Relaxed structures from a DFT study of atomic O adsorbed on Ru(0001) precovered with 11.8 O per nm²

They can include metastable forms and reference structures, such as a clean host or a free molecule. Learned potentials proposed many of the starting structures, and made any amorphous part.

A slab (O13Ru64), relaxed in rev-vdW-DF2 with the first 32 atoms held:
77
Lattice="10.8425 0 0 -5.4212 9.3898 0 0 0 20" pbc="T T F"
Ru 0 1.565 6
Ru 2.711 1.565 6
Ru 5.421 1.565 6
Ru 8.132 1.565 6
Ru -1.355 3.912 6
Ru 1.355 3.912 6
Ru 4.066 3.912 6
Ru 6.777 3.912 6
Ru -2.711 6.26 6
Ru 0 6.26 6
Ru 2.711 6.26 6
Ru 5.421 6.26 6
Ru -4.066 8.607 6
Ru -1.355 8.607 6
Ru 1.355 8.607 6
Ru 4.066 8.607 6
Ru 1.355 0.783 8.138
Ru 4.066 0.783 8.138
Ru 6.777 0.783 8.138
Ru 9.487 0.783 8.138
Ru 0 3.13 8.138
Ru 2.711 3.13 8.138
Ru 5.421 3.13 8.138
Ru 8.132 3.13 8.138
Ru -1.355 5.477 8.138
Ru 1.355 5.477 8.138
Ru 4.066 5.477 8.138
Ru 6.777 5.477 8.138
Ru -2.711 7.825 8.138
Ru 0 7.825 8.138
Ru 2.711 7.825 8.138
Ru 5.421 7.825 8.138
Ru 1.333 3.9 10.247
Ru 4.081 3.903 10.245
Ru -0.021 6.258 10.246
Ru 5.437 6.252 10.245
Ru 1.347 8.626 10.246
Ru 4.065 8.633 10.247
Ru -0.025 1.579 10.262
Ru 2.707 1.57 10.279
Ru 5.438 1.583 10.262
Ru 8.132 1.551 10.288
Ru -1.344 3.919 10.288
Ru 6.755 3.925 10.288
Ru -2.718 6.236 10.262
Ru 2.706 6.263 10.316
Ru -4.073 8.608 10.279
Ru -1.357 8.608 10.276
Ru 1.446 0.73 12.438
Ru 3.966 0.726 12.431
Ru 2.71 3.165 12.388
Ru 1.38 5.494 12.408
Ru 4.04 5.492 12.406
Ru 0.025 7.81 12.388
Ru 2.708 7.795 12.408
Ru 5.39 7.808 12.388
Ru -2.711 7.939 12.43
Ru 6.745 0.763 12.487
Ru 9.515 0.766 12.489
Ru 0.028 3.113 12.489
Ru 5.388 3.115 12.488
Ru 8.128 3.132 12.488
Ru -1.354 5.514 12.487
Ru 6.772 5.513 12.488
O 0.116 1.498 13.676
O 5.3 1.496 13.667
O 8.129 1.551 13.683
O -1.345 3.922 13.683
O 1.413 3.932 13.665
O 4.005 3.93 13.667
O 6.761 3.921 13.686
O 0.043 6.304 13.665
O 5.376 6.303 13.667
O -2.712 6.399 13.667
O 1.338 8.548 13.665
O 4.078 8.548 13.665
O 2.711 0 13.833

A slab (O13Ru64), relaxed in rev-vdW-DF2 with the first 32 atoms held:
77
Lattice="10.8425 0 0 -5.4212 9.3898 0 0 0 20" pbc="T T F"
Ru 0 1.565 6
Ru 2.711 1.565 6
Ru 5.421 1.565 6
Ru 8.132 1.565 6
Ru -1.355 3.912 6
Ru 1.355 3.912 6
Ru 4.066 3.912 6
Ru 6.777 3.912 6
Ru -2.711 6.26 6
Ru 0 6.26 6
Ru 2.711 6.26 6
Ru 5.421 6.26 6
Ru -4.066 8.607 6
Ru -1.355 8.607 6
Ru 1.355 8.607 6
Ru 4.066 8.607 6
Ru 1.355 0.783 8.138
Ru 4.066 0.783 8.138
Ru 6.777 0.783 8.138
Ru 9.487 0.783 8.138
Ru 0 3.13 8.138
Ru 2.711 3.13 8.138
Ru 5.421 3.13 8.138
Ru 8.132 3.13 8.138
Ru -1.355 5.477 8.138
Ru 1.355 5.477 8.138
Ru 4.066 5.477 8.138
Ru 6.777 5.477 8.138
Ru -2.711 7.825 8.138
Ru 0 7.825 8.138
Ru 2.711 7.825 8.138
Ru 5.421 7.825 8.138
Ru 5.439 1.574 10.236
Ru 4.075 3.917 10.248
Ru -2.71 6.24 10.236
Ru 5.423 6.25 10.248
Ru 8.126 1.55 10.268
Ru -0.028 1.581 10.264
Ru 2.709 1.567 10.277
Ru -1.345 3.925 10.268
Ru 1.332 3.912 10.263
Ru 6.76 3.922 10.314
Ru -0.017 6.246 10.263
Ru 2.71 6.26 10.292
Ru -4.068 8.607 10.278
Ru -1.362 8.611 10.27
Ru 1.358 8.63 10.263
Ru 4.055 8.628 10.263
Ru 1.452 0.727 12.426
Ru 3.968 0.73 12.426
Ru 2.704 3.133 12.406
Ru 5.415 3.122 12.411
Ru 8.098 3.149 12.418
Ru 6.779 5.486 12.411
Ru -0.001 7.825 12.395
Ru 5.416 7.829 12.406
Ru -2.714 7.936 12.426
Ru 6.741 0.795 12.469
Ru 9.507 0.769 12.484
Ru 0.022 3.12 12.484
Ru -1.383 5.503 12.469
Ru 1.341 5.469 12.49
Ru 4.103 5.457 12.466
Ru 2.711 7.841 12.489
O 0.102 1.506 13.649
O 5.33 1.556 13.639
O -2.75 6.343 13.639
O 8.095 1.62 13.668
O -1.422 3.916 13.668
O 1.392 3.862 13.698
O 4.09 3.854 13.666
O -0.047 6.317 13.676
O 2.728 6.25 13.662
O 5.484 6.268 13.668
O 1.282 8.62 13.675
O 4.128 8.601 13.698
O 2.712 -0.001 13.829

A slab (O13Ru64), relaxed in rev-vdW-DF2 with the first 32 atoms held:
77
Lattice="10.8425 0 0 -5.4212 9.3898 0 0 0 20" pbc="T T F"
Ru 0 1.565 6
Ru 2.711 1.565 6
Ru 5.421 1.565 6
Ru 8.132 1.565 6
Ru -1.355 3.912 6
Ru 1.355 3.912 6
Ru 4.066 3.912 6
Ru 6.777 3.912 6
Ru -2.711 6.26 6
Ru 0 6.26 6
Ru 2.711 6.26 6
Ru 5.421 6.26 6
Ru -4.066 8.607 6
Ru -1.355 8.607 6
Ru 1.355 8.607 6
Ru 4.066 8.607 6
Ru 1.355 0.783 8.138
Ru 4.066 0.783 8.138
Ru 6.777 0.783 8.138
Ru 9.487 0.783 8.138
Ru 0 3.13 8.138
Ru 2.711 3.13 8.138
Ru 5.421 3.13 8.138
Ru 8.132 3.13 8.138
Ru -1.355 5.477 8.138
Ru 1.355 5.477 8.138
Ru 4.066 5.477 8.138
Ru 6.777 5.477 8.138
Ru -2.711 7.825 8.138
Ru 0 7.825 8.138
Ru 2.711 7.825 8.138
Ru 5.421 7.825 8.138
Ru -1.369 3.911 10.249
Ru 1.362 3.909 10.248
Ru -0.005 6.273 10.249
Ru 5.413 6.282 10.244
Ru -4.089 8.603 10.244
Ru 4.079 8.599 10.242
Ru -0.006 1.567 10.306
Ru 2.708 1.576 10.266
Ru 5.417 1.567 10.269
Ru 8.119 1.579 10.27
Ru 4.054 3.909 10.266
Ru 6.78 3.905 10.267
Ru -2.72 6.265 10.304
Ru 2.706 6.264 10.306
Ru -1.347 8.608 10.268
Ru 1.337 8.611 10.269
Ru 1.329 0.796 12.416
Ru 9.51 0.792 12.415
Ru 0.001 3.109 12.426
Ru -1.377 5.489 12.426
Ru 1.374 5.487 12.426
Ru 4.042 5.495 12.416
Ru 6.795 5.494 12.414
Ru -2.715 7.801 12.414
Ru 2.714 7.801 12.415
Ru 4.069 0.785 12.509
Ru 6.77 0.786 12.509
Ru 2.677 3.149 12.467
Ru 5.421 3.126 12.508
Ru 8.158 3.15 12.464
Ru -0.005 7.793 12.465
Ru 5.415 7.828 12.454
O -4.063 8.61 13.649
O 2.634 1.574 13.675
O 5.419 1.567 13.741
O 8.208 1.575 13.672
O -1.332 3.927 13.665
O 1.331 3.927 13.673
O 4.021 3.974 13.674
O 6.821 3.977 13.675
O -0.001 6.232 13.665
O 5.421 6.256 13.65
O -1.39 8.537 13.676
O 1.385 8.537 13.672
O 4.059 8.612 13.657
